Relaxed point defects in ScWN3 (R3c)

Each is one defect in a periodic cell, named by the atoms that it adds and removes. Nearby atoms may have rearranged, and its site needn't be the most stable one. Unless it was free, the lattice is the bulk crystal's, which may come from another functional.

One N vacancy (N47Sc16W16, charge +3), loosely relaxed in r2SCAN:
79
Lattice="-5.3179 -9.2109 0 -10.6358 0 0 -5.3179 -3.0703 -9.438" pbc="T T T"
Sc -15.959 -12.248 -9.425
W -16.01 -6.329 -8.764
W -18.647 -10.757 -8.651
W -10.625 -6.085 -8.709
W -13.283 -10.754 -8.644
N -18.029 -9.183 -7.86
N -12.69 -9.184 -7.864
N -9.512 -7.393 -7.881
N -12.253 -6.463 -7.856
N -15.241 -4.628 -7.895
N -14.939 -11.012 -7.807
N -9.677 -10.998 -7.798
N -14.894 -7.47 -7.841
N -6.948 -6.422 -7.81
N -10.057 -4.557 -7.836
N -12.238 -2.823 -7.831
N -6.845 -2.818 -7.778
Sc -10.595 -9.065 -7.289
Sc -16.001 -9.228 -7.066
Sc -13.144 -4.665 -7.086
Sc -8.013 -4.597 -7.077
W -5.18 -3.423 -6.633
W -13.315 -7.728 -6.32
W -8.01 -7.677 -6.308
W -10.633 -3.032 -6.304
N -9.127 -9.025 -5.558
N -16.56 -10.72 -5.453
N -14.389 -8.97 -5.479
N -11.606 -8.11 -5.521
N -16.977 -7.962 -5.465
N -13.843 -6.158 -5.483
N -8.587 -6.121 -5.483
N -11.687 -4.371 -5.482
N -6.358 -4.38 -5.54
N -14.291 -3.355 -5.545
N -8.964 -3.339 -5.485
Sc -8.055 -10.757 -4.76
Sc -10.659 -6.095 -4.744
Sc -5.312 -6.133 -4.705
Sc -8.188 -1.512 -4.618
W -13.284 -4.587 -3.956
W -7.971 -4.578 -3.959
W -16.046 -9.152 -3.944
W -10.61 -9.067 -3.941
N -4.305 -1.321 -3.252
N -12.289 -9.473 -3.204
N -7.028 -9.451 -3.092
N -15.369 -7.639 -3.11
N -10.018 -7.591 -3.068
N -12.229 -5.907 -3.134
N -6.91 -5.891 -3.139
N -9.627 -4.868 -3.14
N -4.318 -4.871 -3.134
N -12.713 -3.024 -3.133
N -7.37 -3.005 -3.136
N -9.627 -1.293 -3.134
Sc -13.303 -7.673 -2.376
Sc -10.647 -3.054 -2.413
Sc -5.293 -3.043 -2.396
Sc -7.945 -7.621 -2.308
W -10.633 -6.153 -1.585
W -5.307 -6.109 -1.604
W -7.962 -1.547 -1.584
W -2.651 -1.506 -1.591
N -13.884 -9.169 -0.776
N -11.685 -7.422 -0.761
N -6.382 -7.422 -0.764
N -14.3 -6.417 -0.757
N -5.901 -4.564 -0.764
N -11.254 -4.538 -0.752
N -9.019 -2.849 -0.785
N -3.728 -2.823 -0.799
N -11.643 -1.787 -0.763
N -6.302 -1.783 -0.756
N -8.576 -9.166 -0.728
N -8.994 -6.396 -0.736
Sc -15.956 -9.184 -0.16
Sc -7.935 -4.606 -0.029
Sc -2.712 -4.616 -0.041

One N vacancy (N47Sc16W16, charge +1), loosely relaxed in r2SCAN:
79
Lattice="-5.3179 -9.2109 0 -10.6358 0 0 -5.3179 -3.0703 -9.438" pbc="T T T"
W -18.628 -10.75 -8.681
W -13.304 -10.763 -8.665
W -15.994 -6.22 -8.734
W -10.624 -6.119 -8.694
N -18.004 -9.176 -7.87
N -12.678 -9.165 -7.875
N -14.903 -7.459 -7.859
N -9.572 -7.458 -7.863
N -12.278 -6.417 -7.861
N -15.35 -4.562 -7.87
N -12.236 -2.85 -7.858
N -14.966 -11.017 -7.829
N -9.632 -11.004 -7.827
N -6.989 -6.391 -7.839
N -10.024 -4.581 -7.846
N -6.904 -2.778 -7.775
Sc -10.633 -9.194 -7.17
Sc -15.978 -9.203 -7.088
Sc -13.212 -4.646 -7.095
Sc -7.999 -4.581 -7.067
W -5.198 -3.308 -6.488
W -13.302 -7.705 -6.332
W -8.012 -7.679 -6.321
W -10.643 -3.043 -6.324
N -16.566 -10.723 -5.475
N -14.371 -8.989 -5.5
N -9.087 -9.014 -5.513
N -16.975 -7.95 -5.489
N -11.621 -8.039 -5.513
N -13.882 -6.138 -5.497
N -8.587 -6.116 -5.489
N -11.695 -4.395 -5.514
N -6.367 -4.331 -5.479
N -14.268 -3.327 -5.492
N -8.978 -3.333 -5.486
Sc -13.386 -10.731 -4.691
Sc -8.013 -10.741 -4.739
Sc -10.67 -6.126 -4.748
Sc -5.325 -6.135 -4.711
W -15.99 -9.18 -3.963
W -13.284 -4.59 -3.961
W -7.999 -4.59 -3.95
W -10.59 -9.136 -3.95
N -12.28 -9.49 -3.2
N -9.591 -1.305 -3.16
N -4.271 -1.322 -3.181
N -6.997 -9.453 -3.121
N -15.349 -7.636 -3.141
N -10.021 -7.617 -3.093
N -12.231 -5.919 -3.146
N -6.927 -5.905 -3.144
N -9.658 -4.86 -3.134
N -4.318 -4.866 -3.141
N -12.689 -3.036 -3.137
N -7.385 -3.031 -3.125
Sc -13.281 -7.686 -2.38
Sc -5.312 -3.064 -2.386
Sc -10.643 -3.039 -2.379
Sc -7.952 -7.639 -2.326
W -10.637 -6.127 -1.597
W -5.303 -6.127 -1.606
W -7.963 -1.54 -1.599
W -2.668 -1.521 -1.608
N -13.899 -9.173 -0.788
N -11.683 -7.447 -0.786
N -6.366 -7.438 -0.778
N -14.283 -6.412 -0.776
N -8.988 -6.383 -0.772
N -5.91 -4.574 -0.778
N -9.022 -2.832 -0.772
N -3.723 -2.838 -0.793
N -11.64 -1.78 -0.798
N -6.308 -1.793 -0.765
N -8.556 -9.173 -0.724
N -11.244 -4.55 -0.729
Sc -15.962 -9.205 -0.058
Sc -10.648 -9.189 0
Sc -7.956 -4.611 -0.001
Sc -2.686 -4.615 -0.004

One N vacancy (N47Sc16W16, charge +2, atomic moments summing to 0.7 μB), loosely relaxed in r2SCAN:
79
Lattice="-5.3179 -9.2109 0 -10.6358 0 0 -5.3179 -3.0703 -9.438" pbc="T T T"
Sc -15.964 -12.252 -9.429
W -18.635 -10.757 -8.671
W -13.293 -10.762 -8.654
W -15.995 -6.262 -8.742
W -10.626 -6.1 -8.703
N -18.02 -9.181 -7.865
N -12.681 -9.173 -7.869
N -9.543 -7.424 -7.873
N -12.264 -6.438 -7.857
N -15.298 -4.592 -7.883
N -14.952 -11.015 -7.815
N -9.647 -11.003 -7.819
N -14.9 -7.468 -7.848
N -6.969 -6.406 -7.82
N -10.041 -4.569 -7.84
N -12.234 -2.838 -7.845
N -6.879 -2.796 -7.775
Sc -10.608 -9.128 -7.241
Sc -15.991 -9.216 -7.078
Sc -13.182 -4.656 -7.09
Sc -8.007 -4.588 -7.071
W -5.193 -3.365 -6.562
W -13.306 -7.723 -6.328
W -8.007 -7.675 -6.316
W -10.639 -3.036 -6.315
N -16.562 -10.721 -5.463
N -14.38 -8.98 -5.487
N -9.107 -9.025 -5.543
N -11.61 -8.07 -5.517
N -16.976 -7.954 -5.474
N -13.86 -6.152 -5.491
N -8.589 -6.12 -5.484
N -11.692 -4.382 -5.501
N -6.362 -4.355 -5.505
N -14.281 -3.341 -5.516
N -8.973 -3.338 -5.483
Sc -10.669 -6.107 -4.75
Sc -8.033 -10.748 -4.749
Sc -5.316 -6.132 -4.706
Sc -8.136 -1.519 -4.652
W -16.018 -9.163 -3.954
W -10.599 -9.101 -3.962
W -13.285 -4.589 -3.961
W -7.986 -4.588 -3.954
N -12.279 -9.482 -3.208
N -4.283 -1.317 -3.214
N -7.01 -9.448 -3.105
N -15.358 -7.637 -3.127
N -10.021 -7.614 -3.079
N -12.229 -5.915 -3.143
N -6.917 -5.899 -3.14
N -9.643 -4.871 -3.135
N -4.317 -4.866 -3.135
N -12.699 -3.03 -3.137
N -7.382 -3.021 -3.128
N -9.608 -1.299 -3.15
Sc -13.29 -7.68 -2.379
Sc -5.305 -3.051 -2.39
Sc -10.647 -3.046 -2.397
Sc -7.945 -7.626 -2.311
W -10.637 -6.129 -1.587
W -5.303 -6.118 -1.605
W -7.963 -1.546 -1.592
W -2.668 -1.512 -1.603
N -13.895 -9.174 -0.786
N -11.681 -7.438 -0.781
N -6.369 -7.429 -0.77
N -14.29 -6.412 -0.765
N -8.993 -6.389 -0.751
N -5.906 -4.57 -0.77
N -9.018 -2.84 -0.777
N -3.729 -2.829 -0.798
N -11.644 -1.789 -0.789
N -6.304 -1.787 -0.758
N -8.561 -9.17 -0.72
N -11.252 -4.541 -0.731
Sc -15.961 -9.202 -0.106
Sc -7.945 -4.613 -0.011
Sc -2.705 -4.612 -0.019

One Sc vacancy (N48Sc15W16, charge -3), loosely relaxed in r2SCAN:
79
Lattice="-5.3179 -9.2109 0 -10.6358 0 0 -5.3179 -3.0703 -9.438" pbc="T T T"
W -18.725 -10.758 -8.674
W -13.221 -10.843 -8.676
W -10.636 -6.141 -8.712
W -15.911 -6.042 -8.678
N -14.977 -11.007 -7.883
N -17.999 -9.165 -7.88
N -12.68 -9.198 -7.87
N -14.886 -7.47 -7.885
N -9.604 -7.465 -7.874
N -12.294 -6.38 -7.866
N -6.975 -6.395 -7.872
N -10.007 -4.588 -7.871
N -12.25 -2.848 -7.871
N -9.597 -10.992 -7.707
N -15.35 -4.624 -7.714
N -6.965 -2.829 -7.707
Sc -15.958 -9.212 -7.154
Sc -10.668 -9.198 -7.083
Sc -13.27 -4.583 -7.083
Sc -7.977 -4.644 -7.078
W -13.325 -7.685 -6.354
W -7.956 -7.694 -6.355
W -10.627 -3.042 -6.357
W -5.317 -3.071 -6.326
N -16.562 -10.706 -5.498
N -11.252 -10.723 -5.469
N -14.359 -8.996 -5.505
N -9.024 -8.987 -5.515
N -16.941 -7.939 -5.506
N -11.64 -7.934 -5.532
N -13.904 -6.123 -5.502
N -8.591 -6.123 -5.524
N -11.675 -4.382 -5.538
N -6.366 -4.398 -5.482
N -14.282 -3.33 -5.479
N -8.976 -3.326 -5.508
Sc -10.647 -6.14 -4.75
Sc -7.988 -10.739 -4.73
Sc -15.951 -6.141 -4.726
Sc -7.986 -1.541 -4.729
W -15.952 -9.214 -3.952
W -10.646 -9.219 -3.982
W -13.297 -4.588 -3.98
W -7.963 -4.612 -3.981
N -10.006 -7.641 -3.188
N -12.252 -5.946 -3.196
N -9.655 -4.848 -3.19
N -4.302 -4.846 -3.152
N -7.36 -3.062 -3.161
N -12.661 -3.028 -3.152
N -4.288 -1.313 -3.163
N -12.315 -9.458 -3.147
N -6.992 -9.477 -3.147
N -15.35 -7.637 -3.145
N -6.921 -5.943 -3.148
N -9.575 -1.314 -3.141
Sc -8.016 -7.695 -2.331
Sc -13.301 -7.64 -2.332
Sc -10.604 -3.089 -2.329
Sc -5.317 -3.066 -2.331
W -5.377 -6.193 -1.59
W -10.64 -6.142 -1.638
W -2.583 -1.554 -1.59
W -7.993 -1.47 -1.589
N -8.57 -9.172 -0.756
N -11.67 -7.448 -0.814
N -14.293 -6.427 -0.761
N -8.994 -6.379 -0.819
N -11.256 -4.597 -0.811
N -5.934 -4.57 -0.789
N -3.709 -2.86 -0.803
N -9.04 -2.84 -0.76
N -6.297 -1.792 -0.796
N -13.78 -9.175 -0.731
N -6.451 -7.353 -0.743
N -11.675 -1.907 -0.744
Sc -10.665 -9.185 -0.004
Sc -13.272 -4.6 -0.01
Sc -7.992 -4.639 -0.004

One W vacancy (N48Sc16W15, charge -6), relaxed in r2SCAN:
79
Lattice="-5.3179 -9.2109 0 -10.6358 0 0 -5.3179 -3.0703 -9.438" pbc="T T T"
Sc -5.316 -3.065 -9.178
W -18.576 -10.722 -8.718
W -13.33 -10.727 -8.723
W -15.961 -6.178 -8.721
W -10.635 -6.138 -8.658
N -15.007 -10.966 -7.903
N -9.56 -10.92 -7.931
N -17.941 -9.162 -7.903
N -12.684 -9.141 -7.913
N -14.919 -7.512 -7.907
N -9.621 -7.504 -7.864
N -7.021 -6.411 -7.915
N -12.321 -6.335 -7.859
N -15.317 -4.679 -7.937
N -9.965 -4.592 -7.858
N -12.21 -2.879 -7.916
N -7.038 -2.825 -7.939
Sc -10.724 -9.395 -7.018
Sc -15.953 -9.206 -7.033
Sc -7.768 -4.579 -7.014
Sc -13.414 -4.443 -7.023
W -8.043 -7.705 -6.345
W -13.29 -7.605 -6.345
W -10.58 -3.105 -6.345
N -16.565 -10.737 -5.506
N -14.335 -8.981 -5.514
N -9.017 -9.036 -5.492
N -16.965 -7.929 -5.516
N -11.666 -7.829 -5.537
N -8.65 -6.188 -5.522
N -13.958 -6.099 -5.487
N -11.591 -4.405 -5.537
N -8.936 -3.292 -5.497
N -11.347 -10.453 -5.386
N -6.537 -4.599 -5.381
N -14.021 -3.374 -5.385
Sc -13.251 -10.725 -4.717
Sc -10.639 -6.133 -4.666
Sc -5.36 -6.122 -4.717
Sc -13.303 -1.584 -4.718
W -10.68 -9.344 -3.997
W -15.95 -9.213 -3.982
W -7.835 -4.583 -4.001
W -13.384 -4.496 -4.002
N -9.994 -7.63 -3.195
N -12.239 -5.962 -3.191
N -9.673 -4.843 -3.186
N -6.977 -9.467 -3.143
N -12.319 -9.446 -3.063
N -15.348 -7.654 -3.139
N -6.93 -5.951 -3.064
N -4.347 -4.846 -3.095
N -12.651 -3.031 -3.068
N -7.326 -3.021 -3.114
N -4.267 -1.358 -3.11
N -9.586 -1.31 -3.142
Sc -8.049 -7.689 -2.398
Sc -13.277 -7.612 -2.395
Sc -10.589 -3.119 -2.398
Sc -5.315 -3.072 -2.33
W -10.643 -6.136 -1.717
W -5.335 -6.17 -1.595
W -7.991 -1.511 -1.595
W -2.62 -1.533 -1.597
N -8.963 -6.387 -0.852
N -13.943 -9.204 -0.757
N -8.617 -9.17 -0.813
N -11.683 -7.468 -0.849
N -6.341 -7.478 -0.76
N -14.263 -6.39 -0.814
N -11.265 -4.572 -0.842
N -5.931 -4.59 -0.761
N -9.022 -2.885 -0.824
N -3.697 -2.848 -0.776
N -6.315 -1.791 -0.768
N -11.616 -1.749 -0.769
Sc -10.651 -9.203 -0.017
Sc -7.988 -4.615 -0.015
Sc -2.664 -4.602 -0.018

One W vacancy (N48Sc16W15, charge -5, atomic moments summing to 0.7 μB), relaxed in r2SCAN:
79
Lattice="-5.3179 -9.2109 0 -10.6358 0 0 -5.3179 -3.0703 -9.438" pbc="T T T"
Sc -5.319 -3.064 -9.16
W -18.584 -10.709 -8.701
W -13.332 -10.725 -8.718
W -15.95 -6.18 -8.726
W -10.65 -6.146 -8.656
N -15.008 -10.97 -7.896
N -9.562 -10.907 -7.917
N -17.946 -9.145 -7.88
N -12.689 -9.142 -7.909
N -14.915 -7.512 -7.903
N -9.624 -7.484 -7.851
N -7.016 -6.405 -7.932
N -12.329 -6.337 -7.856
N -15.302 -4.68 -7.947
N -9.993 -4.581 -7.86
N -12.218 -2.866 -7.904
N -7.038 -2.822 -7.926
Sc -7.861 -4.577 -7.105
Sc -10.726 -9.369 -7.02
Sc -15.938 -9.219 -7.04
Sc -13.41 -4.447 -7.027
W -7.989 -7.709 -6.346
W -13.294 -7.609 -6.345
W -10.59 -3.103 -6.336
N -16.569 -10.729 -5.497
N -14.333 -8.982 -5.512
N -9.002 -8.99 -5.484
N -16.948 -7.936 -5.501
N -11.66 -7.831 -5.544
N -13.954 -6.104 -5.48
N -8.579 -6.135 -5.529
N -6.576 -4.687 -5.465
N -11.594 -4.406 -5.521
N -8.939 -3.285 -5.506
N -11.329 -10.455 -5.384
N -14.029 -3.377 -5.384
Sc -13.248 -10.729 -4.741
Sc -5.325 -6.162 -4.693
Sc -10.63 -6.149 -4.682
Sc -13.31 -1.583 -4.718
W -10.685 -9.339 -3.995
W -15.95 -9.234 -3.975
W -7.897 -4.603 -3.959
W -13.383 -4.492 -4.006
N -9.993 -7.616 -3.199
N -12.221 -5.96 -3.195
N -9.653 -4.833 -3.191
N -7.29 -3.054 -3.163
N -6.975 -9.475 -3.136
N -12.324 -9.448 -3.065
N -15.35 -7.667 -3.131
N -6.935 -5.95 -3.059
N -4.356 -4.855 -3.104
N -12.663 -3.028 -3.067
N -9.57 -1.323 -3.147
N -4.268 -1.346 -3.107
Sc -8.055 -7.692 -2.388
Sc -13.285 -7.605 -2.403
Sc -10.604 -3.104 -2.385
Sc -5.288 -3.072 -2.314
W -10.667 -6.156 -1.706
W -5.335 -6.172 -1.587
W -7.989 -1.485 -1.602
W -2.618 -1.521 -1.594
N -8.97 -6.388 -0.854
N -9.017 -2.891 -0.852
N -8.619 -9.168 -0.802
N -11.688 -7.468 -0.836
N -6.343 -7.474 -0.752
N -14.257 -6.396 -0.812
N -11.264 -4.574 -0.847
N -5.923 -4.589 -0.751
N -3.693 -2.84 -0.771
N -6.319 -1.792 -0.779
N -11.612 -1.742 -0.771
N -13.936 -9.205 -0.742
Sc -10.658 -9.212 -0.007
Sc -7.99 -4.618 -0.021
Sc -2.664 -4.591 -0.022

One interstitial N atom (N49Sc16W16, charge +1), loosely relaxed in r2SCAN:
81
Lattice="-5.3179 -9.2109 0 -10.6358 0 0 -5.3179 -3.0703 -9.438" pbc="T T T"
W -18.6 -10.724 -8.651
W -13.334 -10.69 -8.715
W -15.946 -6.115 -8.678
W -10.663 -6.098 -8.708
N -14.972 -10.995 -7.861
N -12.726 -9.166 -7.859
N -9.54 -7.367 -7.879
N -15.337 -4.543 -7.943
N -10.027 -4.542 -7.868
N -6.944 -2.867 -7.9
N -9.653 -10.956 -7.802
N -17.991 -9.178 -7.823
N -14.881 -7.426 -7.835
N -12.292 -6.372 -7.842
N -6.97 -6.389 -7.838
N -12.272 -2.868 -7.82
Sc -10.646 -9.014 -7.155
Sc -15.93 -9.204 -7.071
Sc -13.38 -4.606 -7.05
Sc -8.025 -4.596 -7.131
W -5.48 -2.753 -6.532
W -7.933 -7.652 -6.321
W -13.316 -7.648 -6.305
W -10.657 -3.08 -6.323
N -11.375 -10.5 -5.616
N -16.558 -10.727 -5.484
N -14.349 -8.96 -5.477
N -9.03 -8.95 -5.536
N -16.94 -7.957 -5.468
N -11.62 -7.852 -5.53
N -8.504 -6.059 -5.473
N -11.721 -4.368 -5.478
N -8.949 -3.349 -5.536
N -13.91 -6.092 -5.443
N -6.103 -4.426 -5.449
N -14.485 -3.411 -5.389
Sc -10.58 -6.137 -4.733
N -5.162 -3.559 -4.744
Sc -8.052 -1.539 -4.699
Sc -2.689 -1.544 -4.728
Sc -15.919 -6.25 -4.642
W -10.662 -9.185 -3.985
W -7.978 -4.627 -3.952
W -15.979 -9.252 -3.941
W -13.234 -4.694 -3.906
N -10.003 -7.643 -3.155
N -12.695 -3.061 -3.155
N -7.371 -3.018 -3.18
N -4.293 -1.31 -3.197
N -7.017 -9.495 -3.147
N -12.306 -9.447 -3.134
N -15.365 -7.723 -3.068
N -12.147 -5.968 -3.104
N -6.876 -5.888 -3.103
N -9.604 -4.864 -3.104
N -9.602 -1.343 -3.121
N -4.172 -5.023 -2.964
Sc -5.305 -3.13 -2.485
Sc -7.967 -7.681 -2.366
Sc -13.318 -7.689 -2.324
Sc -10.658 -3.08 -2.349
W -10.65 -6.158 -1.582
W -7.955 -1.556 -1.612
W -2.687 -1.547 -1.623
W -5.313 -6.139 -1.542
N -13.882 -9.203 -0.77
N -8.611 -9.201 -0.787
N -6.386 -7.476 -0.774
N -8.948 -6.423 -0.772
N -9.03 -2.852 -0.794
N -3.728 -2.857 -0.817
N -11.653 -1.819 -0.795
N -6.289 -1.823 -0.801
N -11.69 -7.451 -0.724
N -14.291 -6.435 -0.685
N -11.232 -4.607 -0.749
N -5.929 -4.594 -0.721
Sc -15.965 -9.24 -0.103
Sc -8.006 -4.586 -0.007
Sc -2.678 -4.576 -0.007
Sc -5.329 -0.01 -0.008

One interstitial N atom (N49Sc16W16, charge +3), loosely relaxed in r2SCAN:
81
Lattice="-5.3179 -9.2109 0 -10.6358 0 0 -5.3179 -3.0703 -9.438" pbc="T T T"
Sc -15.912 -3.097 -9.418
W -18.592 -10.73 -8.687
W -13.259 -10.741 -8.682
W -15.938 -6.136 -8.671
W -10.65 -6.063 -8.68
N -9.628 -7.471 -7.953
N -14.921 -11.014 -7.854
N -12.679 -9.179 -7.867
N -14.893 -7.451 -7.856
N -9.572 -11.01 -7.827
N -18 -9.162 -7.803
N -12.303 -6.387 -7.845
N -6.988 -6.403 -7.847
N -15.343 -4.579 -7.841
N -10.014 -4.584 -7.795
N -12.175 -2.813 -7.82
N -6.864 -2.823 -7.848
Sc -7.92 -4.578 -7.221
Sc -15.894 -9.209 -7.128
Sc -10.636 -9.198 -7.114
Sc -13.312 -4.577 -7.099
W -7.901 -7.753 -6.368
W -13.295 -7.616 -6.353
W -10.728 -3.04 -6.367
W -5.321 -3.072 -6.306
N -16.524 -10.695 -5.463
N -11.213 -10.718 -5.474
N -9.027 -8.955 -5.499
N -14.397 -8.934 -5.525
N -11.673 -8.004 -5.502
N -13.884 -6.085 -5.492
N -8.593 -6.084 -5.466
N -11.674 -4.351 -5.489
N -6.39 -4.384 -5.542
N -14.272 -3.336 -5.49
N -8.923 -3.24 -5.486
N -16.969 -7.905 -5.446
Sc -13.283 -10.566 -4.848
Sc -10.748 -6.223 -4.758
Sc -5.311 -6.042 -4.724
Sc -13.291 -1.551 -4.725
W -8.293 -4.601 -4.302
W -15.949 -9.25 -3.974
W -10.593 -9.24 -3.975
W -13.281 -4.593 -3.95
N -10.056 -7.657 -3.159
N -12.252 -5.944 -3.153
N -9.745 -4.874 -3.192
N -4.31 -4.869 -3.168
N -9.521 -1.297 -3.168
N -12.273 -9.6 -3.139
N -6.93 -9.474 -3.099
N -15.35 -7.599 -3.131
N -12.669 -3.026 -3.128
N -4.181 -1.268 -3.136
N -7.016 -5.734 -2.945
N -7.277 -3.39 -2.901
Sc -13.192 -7.742 -2.392
Sc -8.011 -7.668 -2.36
Sc -5.188 -3.029 -2.439
Sc -10.622 -3.037 -2.34
N -7.157 -4.576 -2.037
W -5.185 -6.352 -1.676
W -10.634 -6.102 -1.615
W -7.935 -1.542 -1.578
W -2.624 -1.523 -1.581
N -6.032 -4.583 -1.078
N -8.551 -9.174 -0.761
N -6.325 -7.482 -0.764
N -11.695 -7.448 -0.794
N -8.994 -6.443 -0.788
N -11.221 -4.571 -0.754
N -9.042 -2.814 -0.76
N -3.713 -2.834 -0.785
N -13.854 -9.184 -0.748
N -14.247 -6.408 -0.741
N -11.616 -1.803 -0.743
N -6.278 -1.8 -0.749
Sc -10.605 -9.153 -0.04
Sc -8.026 -4.616 -0.016
Sc -2.673 -4.55 -0.01

One interstitial N atom (N49Sc16W16, charge -1), loosely relaxed in r2SCAN:
81
Lattice="-5.3179 -9.2109 0 -10.6358 0 0 -5.3179 -3.0703 -9.438" pbc="T T T"
W -13.257 -10.741 -8.686
W -15.983 -6.14 -8.689
W -10.648 -6.135 -8.715
W -18.664 -10.738 -8.637
N -14.98 -11.005 -7.871
N -14.918 -7.457 -7.878
N -9.602 -7.453 -7.889
N -12.317 -6.417 -7.875
N -7.008 -6.436 -7.861
N -10.074 -4.585 -7.867
N -12.252 -2.877 -7.889
N -9.679 -11.033 -7.815
N -18.015 -9.196 -7.813
N -12.706 -9.193 -7.82
N -15.386 -4.599 -7.82
N -6.938 -2.853 -7.808
Sc -13.28 -4.615 -7.177
Sc -15.95 -9.214 -7.083
Sc -10.629 -9.185 -7.078
Sc -8.034 -4.625 -7.108
W -13.312 -7.65 -6.327
W -7.965 -7.647 -6.316
W -5.416 -3.068 -6.312
W -10.656 -3.046 -6.347
N -14.134 -3.072 -5.682
N -6.567 -4.504 -5.582
N -16.576 -10.718 -5.512
N -11.297 -10.719 -5.517
N -14.375 -8.958 -5.493
N -9.081 -8.971 -5.517
N -16.969 -7.903 -5.455
N -11.663 -7.912 -5.491
N -13.92 -6.054 -5.549
N -8.662 -6.131 -5.51
N -11.707 -4.396 -5.494
N -9.016 -3.315 -5.5
Sc -13.352 -10.741 -4.715
Sc -7.949 -10.571 -4.686
Sc -10.654 -6.111 -4.703
Sc -5.292 -5.979 -4.659
N -4.353 -3.606 -4.659
W -10.654 -9.172 -3.962
W -13.254 -4.57 -4.047
W -7.956 -4.602 -3.993
W -15.931 -9.168 -3.944
N -9.659 -4.856 -3.158
N -7.336 -3.05 -3.174
N -9.589 -1.331 -3.161
N -12.326 -9.453 -3.139
N -6.969 -9.443 -3.112
N -10.054 -7.626 -3.114
N -12.29 -5.91 -3.145
N -6.937 -5.912 -3.115
N -12.715 -3.024 -3.143
N -4.275 -1.247 -3.127
N -15.344 -7.698 -3.044
N -4.249 -5.121 -2.875
Sc -5.21 -3.142 -2.49
Sc -10.63 -3.073 -2.376
Sc -7.958 -7.666 -2.327
Sc -13.295 -7.644 -2.316
W -10.636 -6.126 -1.605
W -5.277 -6.089 -1.574
W -7.949 -1.536 -1.615
W -2.66 -1.535 -1.598
N -8.62 -9.206 -0.762
N -6.43 -7.507 -0.762
N -11.699 -7.428 -0.777
N -8.994 -6.383 -0.758
N -11.278 -4.561 -0.796
N -5.952 -4.569 -0.758
N -9.028 -2.857 -0.798
N -3.706 -2.869 -0.8
N -11.632 -1.787 -0.766
N -6.294 -1.805 -0.808
N -13.9 -9.221 -0.747
N -14.332 -6.492 -0.62
Sc -10.668 -9.178 -0.005
Sc -5.333 -9.193 -0.021
Sc -8.005 -4.588 -0.009
Sc -2.684 -4.633 -0.01

One interstitial N atom (N49Sc16W16, charge -3), loosely relaxed in r2SCAN:
81
Lattice="-5.3179 -9.2109 0 -10.6358 0 0 -5.3179 -3.0703 -9.438" pbc="T T T"
Sc -10.655 -12.251 -9.386
W -13.267 -10.725 -8.698
W -16.001 -6.127 -8.691
W -10.645 -6.146 -8.702
W -18.662 -10.726 -8.641
N -12.193 -2.885 -7.96
N -14.979 -10.982 -7.89
N -9.611 -7.485 -7.887
N -14.93 -7.445 -7.893
N -12.309 -6.423 -7.87
N -7.022 -6.421 -7.876
N -10.058 -4.595 -7.874
N -17.987 -9.183 -7.84
N -12.696 -9.173 -7.844
N -15.394 -4.596 -7.783
N -6.938 -2.817 -7.838
N -9.612 -11.063 -7.729
Sc -13.262 -4.571 -7.198
Sc -15.95 -9.197 -7.085
Sc -10.643 -9.249 -7.054
Sc -8.005 -4.559 -7.143
W -10.668 -3.045 -6.362
W -13.299 -7.641 -6.331
W -7.987 -7.63 -6.324
W -5.256 -3.149 -6.166
N -13.917 -3.164 -5.762
N -6.585 -4.515 -5.626
N -11.256 -10.76 -5.499
N -16.584 -10.71 -5.528
N -14.365 -8.973 -5.525
N -9.073 -8.979 -5.52
N -16.974 -7.903 -5.483
N -11.656 -7.934 -5.492
N -13.909 -6.095 -5.499
N -8.668 -6.134 -5.503
N -11.688 -4.377 -5.519
N -8.999 -3.293 -5.526
Sc -13.328 -10.72 -4.733
Sc -7.977 -10.634 -4.741
Sc -10.717 -6.091 -4.685
Sc -5.304 -5.976 -4.605
N -4.745 -3.906 -4.348
W -13.402 -4.431 -4.098
W -15.967 -9.168 -3.971
W -7.953 -4.57 -4.017
W -10.633 -9.184 -3.95
N -12.207 -5.919 -3.164
N -9.637 -4.824 -3.171
N -7.366 -3.032 -3.18
N -9.597 -1.319 -3.189
N -12.323 -9.429 -3.133
N -6.984 -9.447 -3.133
N -15.367 -7.69 -3.077
N -10.008 -7.651 -3.134
N -6.913 -5.884 -3.084
N -12.722 -3.005 -3.142
N -4.275 -1.276 -3.107
N -4.073 -5.168 -2.735
Sc -5.253 -3.178 -2.44
Sc -10.618 -3.037 -2.377
Sc -7.977 -7.62 -2.319
Sc -13.315 -7.541 -2.346
W -10.71 -6.088 -1.664
W -5.306 -6.103 -1.597
W -7.954 -1.499 -1.622
W -2.676 -1.52 -1.602
N -8.609 -9.196 -0.762
N -6.4 -7.514 -0.757
N -11.693 -7.419 -0.81
N -8.99 -6.359 -0.828
N -5.949 -4.583 -0.751
N -11.289 -4.539 -0.789
N -9.032 -2.85 -0.818
N -3.698 -2.858 -0.779
N -11.623 -1.76 -0.776
N -6.315 -1.793 -0.797
N -13.919 -9.223 -0.732
N -14.32 -6.556 -0.59
Sc -10.669 -9.162 -0.027
Sc -2.713 -4.671 -0.034
Sc -8.036 -4.597 -0.028
